Relaxed structures: amorphous C69H31 at 1.988 g/cm³

A learned potential made each cell by melting and quenching, and DFT then relaxed it at 0 K.

A cell of the glass, at a fixed density (C89H40), relaxed in r2SCAN+rVV10:
129
Lattice="9.749 0 0 0 9.749 0 0 0 9.749" pbc="T T T"
H 1.145 4.338 0.004
H 0.906 1.191 0.152
C 0.393 5.098 0.183
C 8.049 1.142 0.282
C 8.21 7.237 0.55
C 4.196 5.695 0.653
C 4.219 8.09 0.696
C 3.92 3.3 0.781
C 8.984 4.776 0.79
H 6.957 5.487 0.806
H 1.792 8.393 0.772
C 7.463 8.476 0.814
C 3.946 0.818 0.881
C 8.802 3.29 1.019
C 7.949 5.838 1.113
C 3.589 4.59 1.28
C 3.816 6.899 1.257
C 3.459 2.063 1.356
H 9.298 9.332 1.448
C 7.419 1.507 1.47
C 2.193 9.139 1.453
C 3.688 9.254 1.532
H 9.713 2.968 1.551
C 7.609 2.79 1.813
C 6.645 8.878 1.905
C 6.655 0.543 2.165
H 7.872 5.876 2.218
C 1.347 0.029 2.316
C 2.771 5.181 2.326
C 2.544 2.168 2.437
C 2.974 6.567 2.387
H 0.291 7.199 2.38
C 9.701 9.312 2.448
H 6.197 4.213 2.553
H 4.835 2.532 2.863
C 6.797 3.366 2.934
H 9.446 4.001 2.936
H 5.628 6.165 2.941
H 9.117 0.261 3.04
C 1.711 1.19 2.975
H 8.472 7.703 2.96
C 9.533 7.936 3.011
C 5.743 8.316 3.022
C 4.237 8.959 3.054
C 1.887 3.192 3.235
C 1.882 4.564 3.24
C 6.019 0.938 3.282
C 5.71 2.363 3.497
C 5.917 6.959 3.636
C 2.555 7.307 3.556
H 8.729 1.702 3.909
C 9.084 3.857 3.942
C 3.167 8.442 3.948
C 5.365 9.529 3.887
C 1.141 2.14 4.032
C 7.632 3.933 4.004
H 6.949 6.777 3.953
H 3.642 3.788 4.196
C 1.137 5.383 4.189
C 9.425 2.408 4.365
C 0.241 7.742 4.446
C 1.494 6.806 4.477
H 5.29 6.871 4.526
H 7.504 8.813 4.514
C 0.001 4.902 4.756
C 5.286 2.633 4.921
H 9.175 7.169 4.868
H 1.666 1.947 4.974
C 4.273 3.774 5.069
H 4.805 4.728 5.076
H 4.804 1.745 5.313
C 7.18 4.119 5.286
C 2.841 9.108 5.259
H 9.265 2.347 5.444
C 0.332 8.915 5.419
C 5.238 9.452 5.375
H 1.868 6.883 5.495
C 7.606 9.242 5.501
H 3.613 6.403 5.602
C 6.388 3.088 5.79
C 9.07 5.504 5.877
C 1.581 9.35 5.922
C 3.996 9.443 5.961
C 8.9 9.442 5.994
C 7.787 5.081 6.149
H 2.69 2.827 6.205
C 6.399 9.562 6.154
C 3.45 3.603 6.338
C 3.591 6.105 6.652
C 2.816 4.857 6.84
H 4.628 5.933 6.902
C 9.588 6.364 6.918
H 8.394 1.473 7.024
H 3.951 9.621 7.027
H 4.105 3.226 7.127
H 6.775 7.469 7.062
C 1.554 0.432 7.153
C 6.41 2.924 7.167
H 3.206 6.936 7.247
C 8.857 0.499 7.26
C 6.92 5.379 7.289
H 8.86 7.068 7.285
H 1.08 3.876 7.441
C 1.619 4.824 7.421
H 2.499 0.807 7.536
C 6.329 0.233 7.66
C 6.493 6.648 7.701
C 0.443 0.825 7.83
C 0.82 6.003 7.795
C 6.065 1.75 7.868
C 6.359 4.21 7.852
H 7.84 8.463 7.87
C 7.786 9.506 8.147
H 8.374 2.829 8.65
C 5.297 9.415 8.743
C 5.574 6.85 8.756
H 1.204 2.553 8.856
C 5.48 4.364 8.925
C 5.248 1.967 8.96
H 9.552 8.301 9.005
C 0.487 1.749 9.053
C 0.438 6.291 9.159
C 5.03 8.112 9.253
C 5.108 5.652 9.363
C 4.761 0.757 9.467
C 8.847 2.302 9.485
C 4.861 3.223 9.483
C 9.332 7.356 9.489
C 7.866 9.621 9.613

A cell of the glass, at a fixed density (C89H40), relaxed in r2SCAN+rVV10:
129
Lattice="9.749 0 0 0 9.749 0 0 0 9.749" pbc="T T T"
C 5.413 6.663 0.113
C 6.481 7.721 0.054
C 2.87 8.563 0.089
C 4.974 9.719 0.053
C 1.207 1.338 0.17
H 3.415 2.48 0.249
C 8.922 8.318 0.197
H 4.469 7.141 0.289
H 2.201 0.97 0.443
C 0.676 5.186 0.524
C 1.107 2.81 0.595
C 1.66 8.208 0.73
C 6.682 4.747 0.816
C 3.904 9.162 0.847
H 3.069 6.073 0.855
C 0.165 0.686 1.04
C 8.905 9.488 0.992
C 7.726 2.557 1.131
C 5.604 5.565 1.083
C 6.926 3.641 1.617
H 2.592 4.69 1.823
C 0.126 5.236 1.794
C 3.238 5.559 1.795
H 8.746 7.069 1.811
H 6.845 9.638 1.75
C 0.577 2.867 1.865
C 4.615 5.103 1.956
C 7.873 0.076 2.053
C 8.152 1.598 2.197
C 9.719 1.566 2.212
C 1.675 8.082 2.181
C 3.869 9.138 2.207
C 0.256 4.065 2.516
C 9.298 6.458 2.522
H 2.927 6.203 2.608
H 4.737 9.481 2.75
C 6.207 3.546 2.799
C 4.901 4.049 2.854
C 2.813 8.53 2.885
C 0.795 7.221 2.982
H 0.296 1.114 3.154
H 5.138 1.452 3.499
H 9.158 8.9 3.546
C 8.132 9.298 3.538
C 7.707 1.897 3.557
C 3.945 3.272 3.626
C 8.301 6.069 3.647
C 4.239 1.879 3.924
C 9.562 4.036 3.863
H 2.394 4.744 3.87
C 6.825 2.967 3.98
C 2.687 3.716 4.013
C 8.425 4.802 4.183
C 1.23 6.78 4.192
H 4.029 7.541 4.195
C 7.943 0.818 4.302
C 7.283 6.906 4.299
C 3.175 8.23 4.336
C 7.307 8.355 4.438
H 1.409 0.811 4.643
C 1.768 2.861 4.593
H 0.647 5.982 4.6
C 3.461 1.077 4.686
H 6.085 2.529 4.657
C 0.422 3.219 4.788
H 4.918 9.353 4.918
C 7.437 4.03 4.972
C 2.126 1.523 5.103
C 6.324 6.234 5.082
C 2.209 7.34 5.057
C 3.847 9.442 5.069
H 9.186 9.225 5.365
C 6.332 4.89 5.472
H 5.51 6.829 5.48
C 7.334 0.684 5.563
C 6.908 9.05 5.613
C 9.467 2.672 5.903
H 1.148 9.187 5.948
C 8.023 3.08 6.128
H 0.039 6.138 6.134
C 0.122 8.942 6.118
H 3.663 9.322 6.141
C 7.126 1.858 6.266
C 5.39 4.459 6.4
C 2.055 6.98 6.386
C 1.81 1.524 6.599
C 0.989 5.982 6.639
H 4.722 5.27 6.669
C 0.365 1.872 6.769
H 5.262 8.414 6.824
H 3.179 4.655 6.919
C 6.339 8.566 6.919
H 2.056 0.572 7.07
C 6.003 2.076 7.114
H 2.441 2.267 7.088
H 7.83 4.959 7.131
C 5.225 3.28 7.17
H 6.732 7.578 7.184
C 9.524 8.284 7.216
C 7.944 3.911 7.378
H 8.504 8.008 7.402
C 0.935 4.999 7.539
H 9.57 1.479 7.616
H 9.718 4.526 7.634
C 2.136 7.754 7.661
C 3.125 4.209 7.902
C 5.78 1.073 7.996
H 7.66 0.056 8.091
C 6.592 9.578 8.088
C 4.197 3.312 8.183
C 0.808 7.978 8.189
H 4.157 8.162 8.166
C 1.887 4.381 8.416
H 8.919 6.089 8.387
C 3.125 8.2 8.472
C 7.851 3.699 8.716
H 5.347 6.211 8.848
H 1.106 1.14 8.86
C 4.863 1.176 9.052
H 8.372 1.614 9.092
C 8.124 6.118 9.119
C 4.11 2.338 9.184
C 7.536 4.938 9.434
C 6.059 8.988 9.37
C 7.987 2.517 9.537
C 0.556 8.067 9.54
C 1.276 4.046 9.699
H 0.769 6.085 9.695
C 7.85 7.417 9.673

A cell of the glass, at a fixed density (C89H40), relaxed in r2SCAN+rVV10:
129
Lattice="9.749 0 0 0 9.749 0 0 0 9.749" pbc="T T T"
C 1.223 7.669 0.013
H 2.426 2.034 0.114
C 1.663 3.905 0.105
C 6.714 3.801 0.194
C 6.286 8.542 0.249
C 7.775 8.182 0.295
C 0.646 5.049 0.408
H 7.516 0.634 0.475
C 1.642 2.645 0.52
H 4.664 3.438 0.623
C 7.932 4.237 0.717
C 0.755 0.478 0.805
H 6.368 6.051 0.762
C 4.413 0.958 0.896
H 5.48 1.194 0.943
H 8.129 7.386 0.949
H 3.888 1.892 0.983
C 7.256 9.457 0.984
C 5.646 3.584 1.053
H 4.671 5.874 1.16
C 5.384 7.867 1.214
H 9.443 2.266 1.32
C 0.717 1.866 1.354
C 5.586 6.423 1.409
C 1.1 7.861 1.518
C 0.519 5.458 1.84
C 0.953 9.198 1.845
C 3.994 0.051 1.978
H 2.455 4.473 1.978
C 4.48 8.512 2.046
C 8.165 4.192 2.085
C 1.3 6.628 2.31
C 5.87 3.379 2.424
H 5.855 6.156 2.44
C 7.295 9.559 2.47
C 9.4 4.698 2.652
H 3.963 5.011 2.68
H 8.233 0.286 2.762
H 6.466 0.417 2.836
C 1.158 1.706 2.807
H 4.045 7.876 2.813
C 7.181 3.58 2.903
C 3.075 4.413 2.861
C 3.023 0.535 2.998
C 2.618 1.97 2.984
H 7.223 8.584 2.953
C 1.4 0.19 3.052
C 3.48 2.992 3.066
C 4.895 2.72 3.265
C 2.051 6.535 3.432
H 0.462 2.163 3.496
H 2.486 7.409 3.905
C 9.655 4.278 4.001
C 2.342 5.18 4.022
H 8.412 7.435 4.026
C 7.523 3.055 4.164
H 4.494 6.593 4.19
C 5.373 1.86 4.271
H 0.329 7.042 4.256
C 3.447 0.278 4.38
C 1.141 9.645 4.54
C 1.158 4.452 4.572
H 8.788 9.646 4.611
C 8.785 3.376 4.691
C 9.243 7.551 4.72
C 6.689 2.094 4.768
H 6.591 7.32 4.848
C 4.607 0.815 4.91
H 0.982 0.908 4.941
C 4.423 5.908 5.032
C 9.591 9.007 4.983
C 3.316 5.173 5.175
C 2.485 9.382 5.173
C 6.641 6.56 5.624
C 9.222 2.641 5.819
C 1.491 3.852 5.767
C 5.57 5.74 5.812
C 7.138 1.393 5.91
H 5.337 3.668 6.05
C 9.01 6.885 6.023
C 5.016 0.244 6.138
H 9.576 9.145 6.062
C 8.415 1.654 6.414
C 0.743 2.846 6.365
C 2.682 4.479 6.37
C 7.776 6.404 6.416
C 2.829 8.973 6.433
H 1.316 7.133 6.537
C 6.302 0.505 6.618
H 3.207 1.865 6.574
H 7.595 3.79 6.669
C 5.619 4.531 6.663
H 2.271 5.406 6.807
C 0.346 6.794 6.876
C 4.155 9.156 6.879
H 2.096 8.593 7.124
C 1.28 2.015 7.401
C 6.919 4.274 7.359
H 4.836 4.554 7.421
C 8.887 0.936 7.529
C 2.768 2.201 7.517
C 2.96 3.679 7.647
C 7.586 5.614 7.685
C 6.746 9.614 7.789
C 0.434 1.156 8.078
C 0.212 6.138 8.105
C 4.589 8.664 8.147
C 8.099 9.693 8.126
H 3.232 1.614 8.305
H 4.566 5.994 8.265
H 6.879 6.18 8.325
H 5.682 2.834 8.366
C 8.836 5.469 8.427
H 7.389 2.507 8.49
C 6.653 3.318 8.529
C 3.636 6.449 8.567
C 5.847 8.904 8.62
C 2.534 4.318 8.777
C 2.545 5.733 8.822
C 3.601 7.836 8.829
C 0.269 8.583 9.036
C 8.645 8.665 8.986
H 9.278 3.557 9.064
C 0.658 0.248 9.209
C 1.192 6.209 9.24
C 9.059 4.532 9.544
C 2.549 8.342 9.455
H 4.257 0.551 9.649
H 2.591 9.38 9.696

A cell of the glass, at a fixed density (C89H40), relaxed in r2SCAN+rVV10:
129
Lattice="9.749 0 0 0 9.749 0 0 0 9.749" pbc="T T T"
H 5.897 5.696 0.143
H 0.7 0.494 0.192
H 0.536 4.4 0.166
H 8.761 2.678 0.301
C 0.234 8.127 0.31
C 5.934 2.033 0.369
H 5.54 4.027 0.382
C 3.798 5.201 0.472
C 6.269 7.925 0.592
C 1.419 1.119 0.728
C 5.335 5.009 0.768
C 2.943 4.076 0.937
H 3.474 6.142 0.925
C 2.612 0.184 1.045
C 4.021 0.603 1.006
C 7.578 7.985 0.975
H 8.548 0.675 1.259
H 5.514 7.811 1.351
C 6.396 2.072 1.729
C 0.79 8.281 1.715
C 2.232 8.753 1.672
C 0.681 1.36 2.011
C 4.813 0.225 2.124
C 9.104 0.964 2.148
C 7.371 3.133 2.178
C 5.854 5.088 2.21
H 0.22 9.046 2.236
H 8.386 2.811 2.313
C 2.405 3.831 2.28
H 3.428 2.034 2.388
C 7.257 4.481 2.396
C 8.913 6.535 2.444
C 0.512 6.96 2.372
C 7.909 7.648 2.39
C 3.19 8.053 2.435
C 6.057 0.932 2.485
C 1.606 6.122 2.589
H 5.787 6.098 2.599
C 1.337 4.755 2.708
C 8.573 5.184 2.669
C 2.574 2.575 2.757
H 5.188 4.483 2.835
H 7.005 7.386 2.937
H 8.34 8.48 2.944
C 4.297 8.858 2.852
C 2.895 6.744 2.963
C 1.38 1.836 3.13
C 9.725 4.434 3.172
C 8.45 0.937 3.395
C 7.023 0.625 3.568
C 3.717 6.301 4.031
C 4.746 8.543 4.115
C 0.736 1.905 4.324
H 3.549 4.15 4.431
C 9.228 1.29 4.516
C 9.683 4.011 4.567
C 4.476 7.298 4.605
H 1.097 8.014 4.631
H 2.309 0.329 4.719
H 6.326 3.517 4.722
C 6.645 0.228 4.823
C 3.735 5.092 4.955
C 0.944 3.121 5.109
C 5.352 9.454 5.055
C 6.288 4.494 5.203
C 7.477 5.175 5.387
H 1.693 5.477 5.443
H 8.625 8.149 5.36
C 8.722 4.404 5.468
H 9.565 6.675 5.493
C 1.717 8.235 5.497
H 4.798 7.105 5.591
C 2.396 9.39 5.558
C 8.765 1.149 5.842
C 5.014 4.9 5.848
C 7.451 0.515 6.036
C 2.62 5.319 5.997
C 7.536 6.428 5.991
C 8.781 7.25 5.982
H 6.012 7.805 6.263
C 4.769 9.637 6.272
C 1.483 3.122 6.431
H 4.683 3.993 6.361
H 4.751 2.253 6.47
H 8.888 4.047 6.486
C 3.385 0.055 6.588
H 6.853 1.221 6.619
H 7.521 9.401 6.705
C 6.408 6.934 6.794
C 1.842 7.459 6.763
C 2.324 4.114 6.949
C 2.867 6.53 6.879
C 9.522 1.361 6.973
C 5.316 5.845 7.049
H 5.434 0.162 7.069
H 6.916 3.258 7.105
C 1.018 1.98 7.172
C 9.224 7.652 7.373
C 5.079 2.231 7.501
C 3.183 0.838 7.704
C 0.824 7.761 7.738
H 5.815 5.175 7.761
H 9.155 0.827 7.855
C 6.289 2.786 7.851
C 4.029 6.331 7.856
C 6.866 7.522 8.085
H 4.093 8.453 8.141
C 1.86 1.285 8.176
C 2.812 4.169 8.317
H 7.75 4.942 8.273
H 0.577 5.203 8.325
H 1.322 0.361 8.378
C 4.328 1.469 8.379
C 8.237 7.762 8.383
C 4.431 7.577 8.685
C 3.572 5.23 8.75
C 8.447 4.375 8.889
C 5.881 7.737 9.013
C 6.761 2.645 9.133
C 1.156 7.924 9.078
C 9.724 5.008 9.215
H 2.2 7.932 9.326
C 1.853 2.1 9.438
C 8.067 3.206 9.406
C 2.479 3.344 9.531
H 3.894 7.6 9.629
C 4.71 1.374 9.742
H 9.548 5.967 9.686
C 8.6 8.04 9.741

A cell of the glass, at a fixed density (C89H40), relaxed in r2SCAN+rVV10:
129
Lattice="9.749 0 0 0 9.749 0 0 0 9.749" pbc="T T T"
C 1.3 3.791 0.034
C 2.555 4.492 0.037
H 0.573 0.827 0.293
C 5.045 5.743 0.381
C 4.004 9.682 0.404
H 8.762 4.693 0.537
C 5.291 0.337 0.563
C 6.305 6.325 0.554
C 1.767 8.919 0.849
C 3.488 4.006 0.985
C 0.514 3.333 1.147
H 7.316 1.794 1.207
C 8.985 3.9 1.229
C 4.717 4.644 1.211
C 8.516 7.777 1.162
C 3.153 8.903 1.199
H 9.163 0.046 1.371
C 6.14 0.069 1.629
C 7.153 5.844 1.568
C 3.282 2.812 1.671
C 0.916 8.339 1.76
C 9.291 8.824 1.826
C 7.084 1.065 1.974
C 8.207 6.691 1.963
C 2.208 2.041 2.193
C 0.862 2.376 2.162
C 8.1 3.691 2.245
C 5.638 4.087 2.163
C 6.947 4.574 2.156
C 3.58 8.183 2.377
C 1.355 7.339 2.646
C 5.949 8.82 2.591
C 4.134 2.374 2.728
C 2.705 7.277 2.916
H 8.987 8.888 2.873
C 5.268 3.026 3.034
C 4.825 8.267 3.09
H 6.854 8.649 3.113
C 7.503 1.399 3.223
C 9.732 1.985 3.159
C 8.909 6.401 3.176
C 3.021 1.611 3.302
C 8.385 2.658 3.298
H 1.818 4.246 3.356
C 0.494 6.545 3.442
H 3.038 6.585 3.67
H 5.815 2.871 3.949
H 8.336 5.82 3.873
C 0.22 1.12 4.31
H 3.919 4.942 4.273
C 1.777 4.468 4.423
H 7.43 8.254 4.387
H 8.506 4.456 4.489
C 7.462 0.748 4.597
C 2.711 1.361 4.592
C 8.408 3.395 4.647
C 1.077 5.802 4.591
C 4.87 7.846 4.584
H 5.353 6.866 4.693
H 1.258 3.624 4.881
C 8.887 0.68 5.013
C 3.217 4.518 4.995
H 3.86 7.732 4.965
C 1.432 1.049 5.099
C 7.06 9.019 5.071
H 9.333 3.132 5.157
H 3.587 3.522 5.242
H 7.138 5.8 5.162
H 3.533 1.463 5.281
H 2.031 8.315 5.264
C 5.616 8.903 5.364
C 6.851 1.743 5.622
C 7.336 3.104 5.6
C 1.205 6.408 5.78
H 3.277 5.125 5.903
C 1.558 7.787 6.092
H 3.116 9.521 6.127
C 7.114 5.595 6.239
C 8.922 9.722 6.236
C 5.153 0.072 6.266
H 0.646 8.321 6.304
C 7.925 8.79 6.288
C 1.289 0.816 6.483
C 5.898 1.321 6.516
C 6.932 4.095 6.452
H 6.183 6.061 6.599
H 0.56 2.849 6.654
H 1.525 4.693 6.911
C 3.823 9.637 6.944
C 1.099 5.672 7.046
C 8.265 6.325 6.966
C 0.248 0.125 7.123
C 8.282 7.71 7.157
C 2.113 1.653 7.31
C 2.418 7.612 7.332
C 9.383 5.475 7.438
C 1.199 2.784 7.534
C 3.358 1.249 7.565
H 8.434 1.955 7.623
C 5.576 2.254 7.629
C 6.192 3.682 7.612
C 3.567 8.26 7.644
H 3.733 3.232 7.975
H 6.131 8.778 8.005
H 5.55 4.434 8.063
C 1.894 6.425 8.124
C 4.204 2.269 8.19
C 9.208 4.361 8.155
C 8.87 8.288 8.442
C 0.17 9.252 8.407
C 0.659 3.573 8.506
C 4.506 7.503 8.485
C 7.906 1.828 8.561
C 6.654 2.632 8.604
H 8.243 4.107 8.553
C 5.826 7.905 8.559
H 7.66 0.766 8.65
H 1.169 6.844 8.841
H 1.873 0.566 8.996
C 2.867 5.654 9
C 4.12 6.28 9.179
H 3.516 0.326 9.285
H 4.224 2.205 9.279
H 8.596 2.086 9.362
C 6.768 7.313 9.413
C 1.109 0.024 9.519
H 5.681 1.009 9.569
H 6.264 2.865 9.592
C 8.116 7.806 9.551

A cell of the glass, at a fixed density (C89H40), relaxed in r2SCAN+rVV10:
129
Lattice="9.749 0 0 0 9.749 0 0 0 9.749" pbc="T T T"
C 0.151 1.298 0.087
H 4.137 1.568 0.099
C 9.53 0.018 0.215
C 1.165 3.427 0.413
H 3.999 3.564 0.401
C 0.466 6.124 0.432
H 3.831 8.307 0.366
H 3.586 5.95 0.511
C 9.405 7.372 0.486
C 1.235 2.023 0.667
C 0.444 8.639 0.713
C 6.431 5.982 0.803
C 4.585 8.897 0.901
C 5.625 4.772 1.095
C 1.788 4.287 1.341
C 1.395 5.647 1.326
H 5.185 8.163 1.435
C 7.588 5.979 1.602
C 1.515 8.756 1.56
C 1.979 1.568 1.733
H 5.445 2.169 1.692
C 6.622 3.868 1.669
C 8.439 7.189 1.702
C 3.897 0.102 1.831
H 4.302 1.093 1.81
H 9.267 2.256 1.828
H 7.808 8.085 1.765
C 2.341 0.189 1.908
C 6.407 2.588 1.926
H 4.958 5.079 1.899
C 7.768 4.663 2.096
H 7.57 0.81 2.211
C 2.643 3.815 2.339
C 2.035 6.397 2.31
C 1.991 7.76 2.417
C 2.662 2.435 2.632
H 9.079 7.174 2.587
C 7.389 1.796 2.661
C 8.75 2.526 2.748
C 8.73 4.02 2.83
H 6.165 8.704 2.859
C 3.122 5.979 3.086
C 3.206 9.571 3.112
H 0.041 9.741 3.121
C 3.445 4.662 3.159
C 3.011 8.174 3.272
H 0.983 4.441 3.528
C 3.822 7.123 3.631
H 7.004 1.589 3.675
C 3.262 2.028 3.812
C 9.685 4.639 3.758
H 9.562 5.72 3.835
C 9.351 1.903 3.938
C 5.849 8.539 3.895
C 9.673 0.6 4.011
C 4.491 4.158 3.962
C 5.187 7.202 3.981
H 5.156 9.346 4.094
C 3.02 0.69 4.341
C 5.988 6.13 4.323
H 5.239 2.22 4.429
C 4.305 2.804 4.45
C 5.614 4.798 4.423
H 7.887 8.099 4.38
H 1.941 0.607 4.508
H 7.01 6.339 4.62
H 0.774 7.87 4.624
C 7.046 8.664 4.771
H 7.346 9.703 4.814
H 6.325 4.152 4.94
C 9.169 2.663 5.143
C 9.357 4.004 5.081
C 9.638 9.696 5.273
C 0.215 8.377 5.405
H 4.099 2.877 5.52
H 3.871 8.867 5.518
C 3.614 0.163 5.7
H 2.192 3.789 5.72
H 6.854 8.31 5.786
C 2.233 4.809 6.083
H 5.798 0.41 6.184
C 9.508 4.858 6.216
C 8.719 1.956 6.302
C 1.048 5.492 6.329
C 8.983 0.582 6.363
C 4.811 0.812 6.366
H 4.35 4.841 6.418
C 3.431 5.407 6.426
C 0.017 7.731 6.624
C 2.593 0.16 6.807
C 1.106 6.784 6.805
C 3.486 6.714 6.908
C 8.516 5.001 7.149
C 2.31 7.434 7.06
C 7.776 2.558 7.16
H 5.251 8.033 7.239
C 2.256 1.475 7.336
C 4.617 1.761 7.296
C 7.529 3.955 7.275
C 8.444 9.542 7.4
C 2.189 8.828 7.482
H 1.239 1.714 7.62
C 3.286 2.294 7.56
C 4.668 7.197 7.603
C 8.933 8.234 7.609
C 6.987 1.662 7.951
H 3.159 3.263 8.024
C 6.431 4.368 8.03
C 7.349 0.34 8.125
H 6.38 5.426 8.138
H 1.519 9.011 8.317
C 5.635 2.105 8.394
H 0.003 3.284 8.38
C 8.762 5.873 8.361
C 5.561 3.588 8.687
H 3.15 5.357 8.679
C 4.919 6.612 8.795
C 8.505 7.352 8.783
C 6.608 9.144 8.956
C 0.4 3.937 9.139
C 7.057 7.848 9.11
C 9.716 5.279 9.174
C 3.997 5.548 9.329
C 5.057 1.196 9.416
H 9.123 1.927 9.421
C 6.102 6.876 9.581
C 5.424 9.67 9.643
C 4.727 4.257 9.728
H 8.508 9.578 9.722
